Relaxed structures from a DFT study of an ordered monolayer of the aminosilane C15H35NSi (O-H* + R-SiMe2(NMe2) → O-SiMe2R* + HNMe2, R = undecyl) on α-quartz SiO2(0001) with 9.7 geminal silanols per nm²

They can include metastable forms, forms that only their symmetry keeps from distorting, and reference structures, such as a clean host or a free molecule. Many lattices were held, and may come from another functional. Learned potentials proposed many of the starting structures, and made any amorphous part.

A slab (26 C, 68 H, 36 O and 17 Si atoms), relaxed in rev-vdW-DF2 with the first 24 atoms held:
147
Lattice="-8.2789 -1.5933 0 5.5193 -6.3731 0 0 0 48" pbc="T T F"
H -2.756 -7.263 1.009
O -2.461 -6.338 1
H 0.924 -4.077 1.009
O 1.218 -3.152 1
H -3.676 -2.483 1.009
O -3.381 -1.558 1
H -0.725 -6.367 1.192
H -5.324 -4.774 1.192
H -1.645 -1.588 1.192
O 0.182 -6.099 1.441
O -4.417 -4.506 1.441
O -0.738 -1.32 1.441
Si 1.347 -6.998 2.098
Si -3.253 -5.405 2.098
Si 0.427 -2.218 2.098
O 2.318 -5.86 2.697
O -2.282 -4.266 2.697
O -6.881 -2.673 2.697
O -3.629 -6.429 3.291
O 0.051 -3.242 3.291
O -4.549 -1.649 3.291
Si 3.385 -5.634 3.89
Si -1.215 -4.04 3.89
Si -5.814 -2.447 3.89
O -0.725 -5.475 4.482
O -5.322 -3.863 4.515
O -1.628 -0.68 4.494
O 2.683 -4.787 5.107
O -1.871 -3.222 5.13
O -6.547 -1.639 5.096
Si -1.07 -6.507 5.694
Si -1.927 -1.71 5.72
Si 2.65 -3.289 5.752
O -2.544 -6.262 6.326
O -3.434 -1.517 6.302
O 1.216 -2.999 6.467
O 0.022 -6.336 6.884
O -4.506 -4.655 6.916
O -0.836 -1.455 6.905
Si 1.372 -7.008 7.468
Si -3.199 -5.386 7.535
Si 0.465 -2.118 7.627
O 2.391 -5.821 7.915
O -2.119 -4.319 8.102
O -6.832 -2.579 8.281
O -3.605 -6.34 8.796
O -4.445 -1.581 8.769
O 0.02 -3.058 8.881
Si 3.379 -5.633 9.2
Si -1.108 -4.125 9.367
Si -5.682 -2.428 9.444
O -1.537 -0.684 9.722
O -0.173 -5.407 9.78
H -2.172 -1.42 9.822
O -5.071 -3.797 10.031
H -0.537 -6.268 10.119
H 1.518 -4.99 10.224
H -5.494 -4.685 10.15
O 2.495 -4.81 10.335
O -2 -3.643 10.644
O -6.231 -1.483 10.689
H 0.346 -1.975 11.34
H -3.637 -1.66 11.704
H 0.721 -3.61 11.929
H -2.271 -0.55 11.894
H -2.959 -6.467 12.11
C 0.137 -2.703 12.141
Si -1.699 -3.006 12.171
H 1.172 -6.16 12.321
C -2.725 -1.462 12.29
Si -6.325 -1.297 12.376
H -0.477 -0.202 12.534
H -0.296 -5.275 12.585
C -2.601 -7.302 12.737
H -5.623 -3.702 12.677
C 0.234 -6.185 12.889
H 0.492 -2.299 13.09
C -5.664 -2.797 13.296
H -3.027 -1.27 13.328
H -3.342 -4.392 13.391
C -2.319 -4.048 13.63
H -1.729 -4.962 13.745
H -4.653 -2.591 13.66
H -2.74 -7.014 13.793
H 1.427 -4.151 14.215
H -6.289 -3.003 14.182
H 2.609 -5.451 14.311
C 0.546 -6.118 14.398
H -1.046 -1.63 14.499
C 1.645 -5.102 14.733
H 0.851 -7.108 14.788
H -0.369 -5.859 14.968
C -2.33 -3.303 14.989
H -3.232 -2.668 15.071
H -0.183 -3.02 15.168
C -1.108 -2.423 15.268
H -5.578 -4.497 15.82
H -2.43 -4.048 15.801
H 5.357 -6.301 15.946
C 1.801 -4.821 16.229
H -4.414 -5.741 16.277
C 2.857 -3.751 16.516
H 0.826 -4.488 16.637
C -1.121 -1.736 16.631
H 0.965 -1.144 16.563
H 2.048 -5.756 16.771
H -2.107 -1.257 16.795
C -0.023 -0.677 16.751
H -1.921 -6.06 17.395
H -4.651 -2.873 17.403
H -1.01 -2.488 17.437
C -5.444 -4.806 17.948
H -0.711 -7.226 17.95
H -3.428 -4.013 17.971
C -2.757 -7.929 18.1
C -1.714 -6.814 18.182
C -4.459 -3.657 18.164
H 1.81 -2.866 18.186
H 4.519 -5.914 18.309
H 3.052 -4.03 18.664
H -0.895 -4.233 18.864
H -3.749 -1.099 18.939
H 0.194 -0.7 18.904
H 0.343 -5.372 19.406
C -1.683 -6.128 19.548
H -2.513 -2.216 19.523
C -0.669 -4.989 19.643
C -4.521 -3.024 19.554
C -3.543 -1.86 19.719
H -2.693 -5.738 19.783
H -5.552 -2.67 19.753
H -1.461 -6.882 20.329
H -4.311 -3.794 20.323
H 0.122 -2.384 20.343
H 2.727 -5.64 20.456
H 1.377 -3.506 20.913
C -0.652 -4.309 21.014
C 0.348 -3.156 21.098
C -3.593 -1.194 21.094
H -1.565 -0.383 21.096
C 2.916 -6.409 21.226
H -1.668 -3.938 21.246
H 0.899 -7.205 21.284
H -0.418 -5.062 21.79
H -3.387 -1.951 21.873
H 0.331 -2.671 22.087
H 2.845 -5.92 22.211

A slab (26 C, 68 H, 36 O and 17 Si atoms), relaxed in rev-vdW-DF2 with the first 24 atoms held:
147
Lattice="-8.2789 -1.5933 0 5.5193 -6.3731 0 0 0 48" pbc="T T F"
H -2.756 -7.263 1.009
O -2.461 -6.338 1
H 0.924 -4.077 1.009
O 1.218 -3.152 1
H -3.676 -2.483 1.009
O -3.381 -1.558 1
H -0.725 -6.367 1.192
H -5.324 -4.774 1.192
H -1.645 -1.588 1.192
O 0.182 -6.099 1.441
O -4.417 -4.506 1.441
O -0.738 -1.32 1.441
Si 1.347 -6.998 2.098
Si -3.253 -5.405 2.098
Si 0.427 -2.218 2.098
O 2.318 -5.86 2.697
O -2.282 -4.266 2.697
O -6.881 -2.673 2.697
O -3.629 -6.429 3.291
O 0.051 -3.242 3.291
O -4.549 -1.649 3.291
Si 3.385 -5.634 3.89
Si -1.215 -4.04 3.89
Si -5.814 -2.447 3.89
O -0.741 -5.478 4.482
O -5.316 -3.86 4.521
O -1.604 -0.678 4.483
O 2.688 -4.789 5.109
O -1.882 -3.224 5.124
O -6.548 -1.632 5.097
Si -1.083 -6.502 5.702
Si -1.937 -1.709 5.698
Si 2.664 -3.291 5.757
O -3.455 -1.479 6.23
O -2.535 -6.252 6.376
O 1.22 -2.998 6.455
O 0.018 -6.302 6.881
O -4.488 -4.668 6.917
O -0.876 -1.492 6.915
Si 1.368 -7 7.424
Si -3.218 -5.415 7.602
Si 0.445 -2.138 7.613
O 2.374 -5.831 7.923
O -6.893 -2.55 8.24
O -2.159 -4.368 8.257
O -4.45 -1.609 8.687
O -3.645 -6.416 8.817
O 0.042 -3.103 8.865
Si 3.325 -5.686 9.238
Si -5.668 -2.482 9.331
Si -1.107 -4.086 9.467
O -5.059 -3.928 9.694
O -1.608 -0.727 9.789
O -0.229 -5.366 10.008
H -5.533 -4.743 9.998
H -2.161 -1.495 10.033
H -0.539 -6.278 10.246
H 1.477 -5.023 10.323
O 2.458 -4.844 10.372
O -1.876 -3.376 10.724
O -6.096 -1.62 10.676
H 0.205 -2.311 11.425
H -2.504 -6.219 11.527
H 4.661 -5.992 11.53
H -4.661 -3.371 11.957
C -2.799 -7.119 12.086
H -4.122 -5.035 12.06
H 1.782 -2.788 12.111
C 0.934 -2.101 12.221
Si -6.86 -1.899 12.166
H -3.021 -0.961 12.295
Si -2.282 -3.357 12.363
C -4.002 -4.044 12.509
H -0.072 -4.388 12.941
C -2.337 -1.566 12.916
H -1.356 -1.085 12.885
H -3.178 -6.806 13.068
H 0.465 -2.319 13.19
H -1.45 -5.424 13.265
C -1.08 -4.396 13.385
H -4.743 -1.828 13.451
H -4.339 -4.091 13.556
C -5.762 -1.484 13.652
H -0.164 -6.764 13.762
H -2.699 -1.505 13.956
H -0.093 -0.587 14.64
C -1.017 -4.109 14.9
H -6.137 -3.198 14.959
C -6.235 -2.095 14.991
H -2.961 -5.018 15.128
H -0.554 -3.123 15.098
H -2.287 -7.012 15.278
H -2.977 -3.266 15.271
H -0.355 -4.855 15.383
C -7.672 -1.733 15.37
C -2.4 -4.165 15.557
H -5.557 -1.755 15.798
H -1.891 -1.024 16.291
H 3.924 -5.689 16.626
C 0.164 -0.562 16.772
H 0.412 -1.627 16.949
H -4.497 -4.963 16.98
C -1.338 -0.34 16.965
C -2.45 -4.296 17.079
H -4.311 -3.229 17.218
H -2 -5.259 17.391
C -3.907 -4.208 17.539
H -7.549 -1.577 17.529
H -1.848 -3.499 17.558
H -3.877 -1.06 17.879
H 1.903 -5.698 18.084
C -1.844 -0.522 18.394
C 2.164 -6.686 18.51
H 2.028 -3.348 18.727
H -1.577 -1.531 18.765
H -5.992 -3.207 18.917
C -4.188 -4.38 19.029
H 4.197 -6.18 19.06
C -5.68 -4.193 19.313
H -0.411 -7.257 19.417
H -3.859 -5.38 19.368
H -0.107 -5.527 19.621
H -3.6 -3.644 19.612
C 1.634 -6.772 19.94
C 0.13 -6.522 20.047
H 0.119 -3.217 20.376
H -3.647 -1.393 20.365
H 0.412 -1.48 20.493
H 2.171 -6.036 20.572
C 2.179 -2.69 20.778
H -2.47 -7.073 20.984
C 0.677 -2.452 20.953
H -2.153 -5.336 21.192
H 2.452 -3.68 21.191
H -5.537 -3.537 21.371
C -0.399 -6.599 21.479
C -1.901 -6.337 21.578
H -5.683 -1.221 21.899
H -1.877 -2.998 21.986
H 0.148 -5.869 22.105
H -1.589 -1.247 22.102
C 0.198 -2.465 22.403
C -1.307 -2.224 22.528
H -2.26 -6.397 22.617
H 0.461 -3.434 22.867
H 0.747 -1.693 22.973
H -1.639 -2.24 23.577

A slab (26 C, 68 H, 36 O and 17 Si atoms), relaxed in rev-vdW-DF2 with the first 24 atoms held:
147
Lattice="-8.2789 -1.5933 0 5.5193 -6.3731 0 0 0 48" pbc="T T F"
H -2.756 -7.263 1.009
O -2.461 -6.338 1
H 0.924 -4.077 1.009
O 1.218 -3.152 1
H -3.676 -2.483 1.009
O -3.381 -1.558 1
H -0.725 -6.367 1.192
H -5.324 -4.774 1.192
H -1.645 -1.588 1.192
O 0.182 -6.099 1.441
O -4.417 -4.506 1.441
O -0.738 -1.32 1.441
Si 1.347 -6.998 2.098
Si -3.253 -5.405 2.098
Si 0.427 -2.218 2.098
O 2.318 -5.86 2.697
O -2.282 -4.266 2.697
O -6.881 -2.673 2.697
O -3.629 -6.429 3.291
O 0.051 -3.242 3.291
O -4.549 -1.649 3.291
Si 3.385 -5.634 3.89
Si -1.215 -4.04 3.89
Si -5.814 -2.447 3.89
O -0.74 -5.478 4.486
O -5.309 -3.852 4.532
O -1.61 -0.678 4.484
O 2.689 -4.784 5.106
O -1.871 -3.22 5.13
O -6.573 -1.637 5.082
Si -1.106 -6.511 5.691
Si -1.925 -1.704 5.708
Si 2.657 -3.29 5.76
O -2.563 -6.244 6.347
O -3.439 -1.484 6.258
O 1.209 -2.997 6.445
O -0.023 -6.356 6.888
O -4.518 -4.668 6.947
O -0.844 -1.462 6.905
Si 1.347 -7.007 7.432
Si -3.227 -5.418 7.59
Si 0.458 -2.135 7.617
O 2.302 -5.775 7.89
O -2.175 -4.363 8.234
O -6.838 -2.6 8.282
O -4.43 -1.625 8.709
O -3.653 -6.439 8.795
O 0.03 -3.09 8.86
Si 3.285 -5.675 9.187
Si -1.101 -4.104 9.435
Si -5.64 -2.494 9.399
O -1.752 -0.784 9.653
O -0.185 -5.403 9.848
H -2.431 -1.475 9.778
O -5.012 -3.886 9.918
H -5.471 -4.748 10.104
H -0.512 -6.288 10.151
H 1.484 -4.998 10.297
O 2.466 -4.822 10.35
O -1.854 -3.485 10.731
O -6.09 -1.586 10.697
H -3.297 -7.143 11.329
H -0.381 -0.918 11.52
H -4.061 -1.579 11.779
C 5.33 -6.33 12.018
H -2.532 -0.747 12.103
H -0.781 -5.352 12.251
Si -2.294 -3.225 12.327
Si -6.648 -1.438 12.289
H -3.118 -5.527 12.372
H -4.437 -4.395 12.437
C -3.167 -1.584 12.413
H 4.731 -6.276 12.931
C -0.483 -6.176 12.903
C -3.446 -4.608 12.874
H 0.615 -6.165 12.961
H 0.141 -3.443 12.95
H 1.783 -2.119 13.28
C -0.781 -3.091 13.435
H -3.477 -1.4 13.456
C -6.197 -2.703 13.604
H -0.635 -2.043 13.726
H -5.118 -2.739 13.794
H -0.873 -5.979 13.913
H 3.773 -5.221 14.039
H 2.631 -3.928 14.321
C -3.584 -4.892 14.382
H -0.915 -3.678 14.357
C 3.6 -4.331 14.667
H 0.318 -0.373 14.688
H -2.624 -5.265 14.789
C -6.942 -2.334 14.915
H -3.801 -3.965 14.952
H 1.191 -2.855 15.327
H -6.431 -1.485 15.404
H 2.593 -6.715 15.68
H 1.418 -5.407 15.849
C 1.204 -1.914 15.901
C 3.468 -4.784 16.12
H -0.932 -1.67 16.09
C 2.35 -5.817 16.285
H 4.429 -5.213 16.468
H -6.183 -3.56 16.553
H -0.275 -4.028 16.718
H 3.265 -3.913 16.773
C -0.069 -1.883 16.752
H -4.429 -1.734 17.27
H 0 -6.724 17.435
C -0.32 -3.211 17.467
H -2.472 -3.029 17.482
H -0.033 -1.055 17.485
C 2.084 -6.236 17.729
C 0.902 -7.195 17.872
H -1.964 -5.418 18
H 2.994 -6.702 18.154
H 0.501 -3.413 18.181
C -1.661 -3.284 18.193
H 1.89 -5.332 18.338
C -1.947 -4.656 18.805
H -4.094 -4.423 18.905
H -5.975 -3.05 18.887
H -1.695 -2.515 18.987
H -7.01 -1.625 19.047
C -4.906 -1.217 19.32
H -3.61 -6.839 19.408
H -1.114 -4.938 19.479
C -6.123 -2.126 19.48
C -3.263 -4.708 19.58
H -4.017 -1.718 19.747
H 0.464 -6.673 19.923
C -3.566 -6.07 20.204
H 2.572 -4.235 20.316
H -3.242 -3.942 20.379
H 0.799 -2.773 20.529
H -0.256 -1.348 20.667
H 3.069 -6.649 20.93
H -2.731 -6.362 20.869
C -6.416 -2.503 20.932
C 3.405 -4.495 20.995
C 0.649 -1.827 21.076
H -5.524 -2.992 21.366
H -6.573 -1.58 21.521
C 3.119 -5.835 21.67
H -4.845 -5.289 21.759
H 0.448 -2.078 22.129
H 2.16 -5.819 22.211
H 3.91 -6.091 22.394

A slab (12 H, 36 O and 15 Si atoms), relaxed in rev-vdW-DF2 with the first 24 atoms held:
63
Lattice="-8.2789 -1.5933 0 5.5193 -6.3731 0 0 0 48" pbc="T T F"
H -2.756 -7.263 1.009
O -2.461 -6.338 1
H 0.924 -4.077 1.009
O 1.218 -3.152 1
H -3.676 -2.483 1.009
O -3.381 -1.558 1
H -0.725 -6.367 1.192
H -5.324 -4.774 1.192
H -1.645 -1.588 1.192
O 0.182 -6.099 1.441
O -4.417 -4.506 1.441
O -0.738 -1.32 1.441
Si 1.347 -6.998 2.098
Si -3.253 -5.405 2.098
Si 0.427 -2.218 2.098
O 2.318 -5.86 2.697
O -2.282 -4.266 2.697
O -6.881 -2.673 2.697
O -3.629 -6.429 3.291
O 0.051 -3.242 3.291
O -4.549 -1.649 3.291
Si 3.385 -5.634 3.89
Si -1.215 -4.04 3.89
Si -5.814 -2.447 3.89
O -0.735 -5.472 4.49
O -5.336 -3.879 4.49
O -1.657 -0.693 4.487
O 2.705 -4.812 5.122
O -1.895 -3.219 5.122
O -6.494 -1.625 5.121
Si -1.013 -6.492 5.729
Si 2.666 -3.306 5.729
Si -1.932 -1.712 5.728
O -2.476 -6.287 6.412
O 1.204 -3.101 6.415
O -3.394 -1.507 6.416
O 0.127 -6.236 6.866
O -4.473 -4.642 6.865
O -0.79 -1.452 6.861
Si 1.432 -6.924 7.54
Si -3.168 -5.332 7.539
Si 0.513 -2.142 7.538
O 2.516 -5.824 8.044
O -2.083 -4.233 8.042
O -6.679 -2.64 8.043
O -3.611 -6.147 8.878
O 0.064 -2.953 8.879
O -4.53 -1.365 8.881
Si 3.408 -5.466 9.368
Si -1.193 -3.87 9.366
Si -5.791 -2.278 9.369
O -0.443 -5.115 10.108
O -5.046 -3.525 10.113
O -1.37 -0.341 10.11
H -0.846 -6.006 10.287
H -5.45 -4.416 10.289
H -1.778 -1.23 10.291
H 1.499 -4.753 10.372
O 2.466 -4.549 10.367
H -3.107 -3.164 10.368
O -2.14 -2.958 10.365
H -7.7 -1.566 10.38
O -6.733 -1.36 10.365

A slab (26 C, 72 H, 48 O and 22 Si atoms), relaxed in rev-vdW-DF2 with the first 32 atoms held:
168
Lattice="1.8398 -9.5597 0 8.2789 1.5933 0 0 0 48" pbc="T T F"
H 1.844 -8.857 1.009
O 2.138 -7.931 1
H 5.523 -5.67 1.009
O 5.818 -4.745 1
H 0.924 -4.077 1.009
O 1.219 -3.152 1
H 4.603 -0.89 1.009
O 4.898 0.035 1
H 3.874 -7.961 1.192
H 7.554 -4.774 1.192
H 2.955 -3.181 1.192
H 6.634 0.006 1.192
O 4.781 -7.693 1.441
O 8.461 -4.506 1.441
O 3.861 -2.913 1.441
O 7.541 0.274 1.441
Si 5.946 -8.591 2.098
Si 1.347 -6.998 2.098
Si 5.026 -3.811 2.098
Si 0.427 -2.218 2.098
O 6.917 -7.453 2.697
O 2.318 -5.86 2.697
O 5.997 -2.673 2.697
O 1.398 -1.08 2.697
O 9.25 -6.429 3.291
O 4.65 -4.835 3.291
O 8.33 -1.649 3.291
O 3.73 -0.056 3.291
Si 7.984 -7.227 3.89
Si 3.385 -5.634 3.89
Si 7.064 -2.447 3.89
Si 2.465 -0.854 3.89
O 3.887 -7.046 4.528
O 7.553 -3.876 4.495
O 2.953 -2.287 4.466
O 6.606 0.893 4.484
O 7.321 -6.41 5.133
O 2.687 -4.813 5.113
O 6.353 -1.638 5.102
O 1.778 -0.013 5.118
Si 7.254 -4.899 5.728
Si 2.644 -3.301 5.7
Si 6.298 -0.137 5.708
Si 3.599 -8.074 5.763
O 1.166 -3.07 6.333
O 5.762 -4.719 6.36
O 4.83 0.047 6.381
O 2.16 -7.783 6.47
O 3.767 -3.044 6.849
O 4.727 -7.886 6.933
O 8.363 -4.642 6.898
O 7.407 0.108 6.869
Si 5.091 -3.738 7.482
Si 0.454 -2.175 7.491
Si 6.014 -8.632 7.583
Si 1.4 -6.879 7.599
O 6.207 -2.645 7.913
O 1.468 -1.004 7.988
O 7.135 -7.617 8.163
O 2.382 -5.731 8.216
O 4.653 -4.537 8.829
O 8.37 -1.456 8.81
O 9.227 -6.198 8.873
O 3.74 -0.014 8.865
Si 7.045 -2.304 9.289
Si 2.353 -0.76 9.331
Si 7.957 -7.038 9.448
Si 3.484 -5.515 9.407
H 5.294 -0.968 9.747
O 4.341 -6.86 9.799
H 3.901 -7.711 10.088
O 7.661 -3.538 10.127
O 2.843 -2.079 10.128
H 5.951 -6.358 10.166
H 7.225 -4.423 10.232
H 2.343 -2.914 10.235
O 6.047 -1.395 10.208
H 2.373 -9.359 10.29
O 3.357 -9.265 10.303
O 6.907 -6.096 10.302
O 8.636 -8.142 10.435
O 2.806 -4.878 10.749
H 4.629 -2.757 11.765
H 5.918 -8.559 11.85
H 7.739 -1.186 12.029
H 4.718 -0.641 11.989
H 5.751 -4.097 12.063
Si 6.548 1.008 12.073
H 0.599 -1.405 12.233
H 3.288 -7.326 12.447
Si 3.373 -4.814 12.359
C 4.816 -3.627 12.41
C 4.811 0.376 12.398
C 7.886 -0.209 12.509
H 4.956 -6.73 12.609
H 7.911 -6.213 12.801
H 8.643 -3.898 12.833
H 9.656 -6.558 12.863
C 3.91 -6.534 12.893
C 8.657 -6.982 13.055
H 1.574 -3.277 13.08
H 4.986 -3.264 13.437
C 1.995 -4.214 13.481
H 2.33 0.215 13.481
H 7.895 -0.356 13.6
C 9.162 -3.637 13.775
H 3.103 -1.34 13.792
C 4.44 0.354 13.893
H 3.836 -6.637 13.989
H 8.587 -7.178 14.138
H 1.335 -6.169 14.146
C 3.072 -0.287 14.131
H 6.275 -8.177 14.302
H 6.683 -4.69 14.289
H 2.499 -3.931 14.429
H 7.573 -2.3 14.396
H 5.207 -0.2 14.471
C 8.129 -3.165 14.803
H 0.502 -0.216 15.048
C 7.127 -4.25 15.202
H 1.157 -1.829 15.352
H 4.57 -5.234 15.523
H 5.497 -2.884 15.601
C 2.587 -0.23 15.58
H 7.657 -5.082 15.707
H 8.652 -2.796 15.708
C 1.17 -0.785 15.722
H 4.451 -8.74 15.938
C 6.006 -3.732 16.104
H 3.282 -0.793 16.233
C 4.971 -4.799 16.459
H 6.792 0.956 16.533
H 2.348 -5.734 16.64
H 7.399 -0.694 16.728
H 3.333 -3.42 16.789
H 5.47 -5.635 16.99
H 6.438 -3.311 17.031
C 0.591 -0.756 17.135
C 7.432 0.318 17.178
C 3.809 -4.279 17.306
H 2.463 -9.281 17.532
C 2.748 -5.343 17.598
H 8.423 -4.715 17.825
H 1.223 -1.365 17.809
H 1.1 -3.982 17.95
H 4.757 0.456 18.007
H 3.227 -6.207 18.101
H 5.332 -1.214 18.074
H 4.201 -3.879 18.261
C 1.592 -4.835 18.46
C 5.388 -0.238 18.597
C 6.833 0.26 18.583
C 8.825 -4.314 18.774
H 6.88 1.265 19.047
H 7.169 -2.945 19.162
H 7.458 -0.399 19.217
H 9.319 -5.165 19.279
H 1.994 -4.428 19.409
H 3.232 -1.811 19.476
H 2.708 -0.113 19.452
C 7.679 -3.796 19.643
H 6.924 -4.578 19.829
C 3.341 -0.839 19.988
C 4.801 -0.387 20.001
H 4.887 0.578 20.536
H 8.05 -3.447 20.621
H 5.412 -1.109 20.574
H 2.937 -0.951 21.007

A slab (26 C, 72 H, 48 O and 22 Si atoms), relaxed in rev-vdW-DF2 with the first 32 atoms held:
168
Lattice="-1.8398 9.5597 0 -9.1988 3.1866 0 0 0 48" pbc="T T F"
H -4.596 2.296 1.009
O -4.301 3.221 1
H -9.195 3.89 1.009
O -8.9 4.815 1
H -5.516 7.076 1.009
O -5.221 8.001 1
H -10.115 8.669 1.009
O -9.82 9.595 1
H -2.565 3.192 1.192
H -7.164 4.786 1.192
H -3.485 7.972 1.192
H -8.084 9.565 1.192
O -1.658 3.46 1.441
O -6.257 5.053 1.441
O -2.578 8.24 1.441
O -7.177 9.833 1.441
Si -0.493 2.562 2.098
Si -5.092 4.155 2.098
Si -1.413 7.341 2.098
Si -6.012 8.935 2.098
O -4.122 5.293 2.697
O -8.721 6.887 2.697
O -5.041 10.073 2.697
O -9.641 11.666 2.697
O -0.869 1.538 3.291
O -5.468 3.131 3.291
O -1.789 6.317 3.291
O -6.388 7.911 3.291
Si -2.135 0.739 3.89
Si -6.734 2.333 3.89
Si -3.054 5.519 3.89
Si -7.654 7.112 3.89
O -2.555 4.095 4.493
O -7.144 5.695 4.498
O -3.482 8.878 4.506
O -8.101 10.453 4.479
O -2.848 1.573 5.098
O -7.384 3.155 5.134
O -3.728 6.341 5.125
O -8.394 7.932 5.095
Si -2.867 3.072 5.723
Si -7.44 4.666 5.726
Si -3.785 7.847 5.732
Si -8.439 9.438 5.707
O -8.934 4.854 6.336
O -4.32 3.354 6.397
O -5.28 8.04 6.35
O -9.878 9.74 6.398
O -1.742 3.271 6.886
O -6.343 4.928 6.908
O -2.69 8.102 6.913
O -7.332 9.627 6.878
Si -9.634 5.73 7.515
Si -5.999 8.955 7.491
Si -5.025 4.242 7.57
Si -10.572 10.62 7.593
O -4.996 10.154 7.932
O -8.57 6.828 8.053
O -3.986 5.343 8.173
O -9.56 11.744 8.207
O -0.843 1.593 8.78
O -5.444 3.326 8.844
O -6.359 8.062 8.818
O -1.742 6.486 8.865
Si -3.989 10.279 9.21
Si -7.614 7.152 9.335
Si -6.64 2.389 9.421
Si -2.934 5.525 9.413
O -3.424 8.844 9.693
O -2.108 4.187 9.889
O -7.679 10.611 9.909
H -2.527 3.312 10.107
O -6.948 5.878 10.079
H -3.96 8.124 10.082
H -8.108 9.737 10.124
H -3.942 1.442 10.343
H -7.365 5.008 10.271
H -9.497 7.879 10.297
O -2.962 1.587 10.366
O -8.529 8.085 10.364
O -7.324 3.173 10.703
O -3.685 6.212 10.7
H -5.084 3.58 11.462
H -2.6 8.094 11.825
H -3.416 3.279 12.027
H -2.717 9.859 11.98
C -4.341 3.84 12.225
H -8.961 9.874 12.183
Si -7.744 2.757 12.3
Si -3.954 5.669 12.285
C -2.218 8.96 12.37
H -6.224 6.649 12.462
H -4.858 8.762 12.708
H -7.582 10.873 12.694
H -1.554 5.261 12.761
C -8.673 10.751 12.78
H -8.238 5.94 13.074
C -5.325 6.671 13.103
H -4.706 3.494 13.203
C -2.394 5.72 13.309
H -2.487 8.873 13.432
C -5.017 8.096 13.574
C -7.431 4.01 13.681
H -6.398 4.369 13.735
H -9.452 4.832 13.713
H -2.078 6.705 13.669
H -8.905 10.52 13.833
C -8.412 5.177 13.856
H -5.573 6.073 14.001
H -7.051 8.746 14.004
H -5.614 10.785 13.997
H -4.066 8.087 14.134
H -2.578 5.086 14.192
H -9.098 7.699 14.492
C -6.06 8.728 14.495
H -7.541 3.336 14.561
C -5.649 10.146 14.901
H -1.124 3.459 15.195
C -8.323 5.844 15.236
H -4.291 3.255 15.302
C -9.291 7.02 15.344
H -4.611 10.123 15.289
H -7.289 6.187 15.421
H -6.173 8.105 15.403
H -9.837 9.635 15.608
H -7.604 10.772 15.597
C -6.554 10.798 15.947
H -8.539 5.089 16.018
C -4.326 2.686 16.252
H -1.981 5.538 16.288
H -4.905 5.385 16.448
C -10.152 9.07 16.506
H -10.68 11.766 16.45
C -9.242 7.846 16.634
H -3.295 2.715 16.656
H -6.31 3.331 16.824
H -8.203 8.172 16.829
H -6.532 10.204 16.882
H -2.897 7.667 16.983
H -1.003 1.087 17.159
C -5.275 3.398 17.216
C -1.916 8.052 17.325
C -4.913 4.868 17.43
H -9.546 7.227 17.5
H -5.494 7.576 17.559
C -10.219 10.046 17.68
H -3.876 4.936 17.815
H -4.13 9.652 17.842
H -9.205 10.4 17.947
H -6.89 5.538 18.005
C -1.328 0.578 18.087
H -5.281 2.871 18.19
C -5.851 5.613 18.38
C -2.144 9.059 18.452
H -1.421 6.349 18.577
C -5.478 7.085 18.551
H -8.543 3.164 18.726
H -2.282 2.373 18.9
H -4.433 7.151 18.905
C -1.54 1.612 19.192
H -7.441 7.811 19.178
H -0.599 2.136 19.432
H -5.843 5.116 19.369
H -2.492 8.525 19.359
C -6.392 7.844 19.513
H -6.1 8.903 19.597
H -1.899 1.134 20.118
H -6.348 7.407 20.525

A slab (16 H, 48 O and 20 Si atoms), relaxed in rev-vdW-DF2 with the first 32 atoms held:
84
Lattice="-1.8398 9.5597 0 -9.1988 3.1866 0 0 0 48" pbc="T T F"
H -4.596 2.296 1.009
O -4.301 3.221 1
H -9.195 3.89 1.009
O -8.9 4.815 1
H -5.515 7.076 1.009
O -5.221 8.001 1
H -10.115 8.67 1.009
O -9.82 9.595 1
H -2.565 3.192 1.192
H -7.164 4.786 1.192
H -3.485 7.972 1.192
H -8.084 9.565 1.192
O -1.658 3.46 1.441
O -6.257 5.053 1.441
O -2.578 8.24 1.441
O -7.177 9.833 1.441
Si -0.493 2.562 2.098
Si -5.092 4.155 2.098
Si -1.413 7.341 2.098
Si -6.012 8.935 2.098
O -4.122 5.293 2.697
O -8.721 6.887 2.697
O -5.041 10.073 2.697
O -9.641 11.667 2.697
O -0.869 1.538 3.291
O -5.469 3.131 3.291
O -1.789 6.317 3.291
O -6.388 7.911 3.291
Si -2.135 0.739 3.89
Si -6.734 2.333 3.89
Si -3.054 5.519 3.89
Si -7.654 7.113 3.89
O -2.576 4.087 4.489
O -7.176 5.68 4.489
O -3.496 8.867 4.489
O -8.095 10.461 4.489
O -2.816 1.561 5.122
O -7.416 3.154 5.122
O -3.736 6.341 5.121
O -8.335 7.934 5.122
Si -2.854 3.067 5.728
Si -7.453 4.661 5.728
Si -3.774 7.847 5.728
Si -8.373 9.441 5.729
O -4.316 3.272 6.415
O -8.915 4.866 6.416
O -5.237 8.053 6.413
O -9.835 9.647 6.414
O -1.713 3.324 6.864
O -6.313 4.918 6.864
O -2.635 8.103 6.865
O -7.233 9.698 6.865
Si -5.009 4.228 7.54
Si -9.609 5.821 7.54
Si -5.929 9.008 7.539
Si -10.529 10.601 7.54
O -3.925 5.325 8.046
O -8.525 6.92 8.046
O -4.845 10.105 8.045
O -9.446 11.7 8.046
O -0.857 1.821 8.88
O -5.456 3.413 8.879
O -1.775 6.599 8.879
O -6.375 8.194 8.88
Si -2.114 0.905 9.369
Si -6.713 2.498 9.37
Si -3.033 5.685 9.37
Si -7.633 7.278 9.37
O -2.285 4.437 10.109
O -6.884 6.031 10.108
O -3.204 9.217 10.107
O -7.805 10.811 10.108
H -2.693 3.55 10.295
H -7.291 5.142 10.293
H -3.611 8.33 10.292
H -8.211 9.922 10.292
H -4.026 1.609 10.376
O -3.058 1.814 10.373
H -8.624 3.206 10.377
O -7.656 3.409 10.374
H -4.944 6.392 10.377
O -3.976 6.596 10.373
H -9.543 7.985 10.378
O -8.575 8.19 10.374
